Relaxed crystal structures

Sc4P3Te (P63/mmc), relaxed in r2SCAN+rVV10:
{"group": "P6_3/mmc", "cell": {"a": 3.834, "c": 25.237}, "sites": [["Sc", "4e", 0, 0, 0.1722], ["Sc", "4f", "1/3", "2/3", 0.0575], ["P", "2a", 0, 0, 0], ["P", "4f", "1/3", "2/3", 0.6191], ["Te", "2c", "1/3", "2/3", 0.25]]}

Sc4P3Te (R-3m), relaxed in r2SCAN+rVV10:
{"group": "R-3m", "cell": {"a": 3.831, "c": 38.011}, "sites": [["Te", "3a", 0, 0, 0], ["Sc", "6c", 0, 0, 0.3855], ["P", "6c", 0, 0, 0.7541], ["Sc", "6c", 0, 0, 0.1285], ["P", "3b", 0, 0, 0.5]]}

Sc8C3OS4 (R-3m), relaxed in r2SCAN+rVV10:
{"group": "R-3m", "cell": {"a": 6.847, "c": 17.507}, "sites": [["Sc", "6c", 0, 0, 0.2371], ["Sc", "18h", 0.1631, 0.8369, 0.0971], ["C", "9d", 0.5, 0, 0.5], ["O", "3b", 0, 0, 0.5], ["S", "3a", 0, 0, 0], ["S", "9e", 0.5, 0, 0]]}

Li3Sc5S8 (R-3m), relaxed in r2SCAN+rVV10:
{"group": "R-3m", "cell": {"a": 7.323, "c": 18.012}, "sites": [["Li", "9d", 0.5, 0, 0.5], ["Sc", "3a", 0, 0, 0], ["Sc", "3b", 0, 0, 0.5], ["Sc", "9e", 0.5, 0, 0], ["S", "6c", 0, 0, 0.252], ["S", "18h", 0.1666, 0.8334, 0.5833]]}

Sc4GaS3 (I4/mmm), relaxed in r2SCAN+rVV10:
{"group": "I4/mmm", "cell": {"a": 5.275, "c": 10.557}, "sites": [["Sc", "4c", 0, 0.5, 0], ["Sc", "4e", 0, 0, 0.2507], ["Ga", "2a", 0, 0, 0], ["S", "2b", 0, 0, 0.5], ["S", "4d", 0, 0.5, 0.25]]}

Sc4CNS2 (P2/m), relaxed in r2SCAN+rVV10:
{"group": "P2/m", "cell": {"a": 5.889, "b": 3.406, "c": 6.155, "beta": 108.62}, "sites": [["S", "1a", 0, 0, 0], ["S", "1e", 0.5, 0.5, 0], ["C", "1g", 0.5, 0, 0.5], ["N", "1f", 0, 0.5, 0.5], ["Sc", "2m", 0.2367, 0, 0.7058], ["Sc", "2n", 0.7358, 0.5, 0.7084]]}
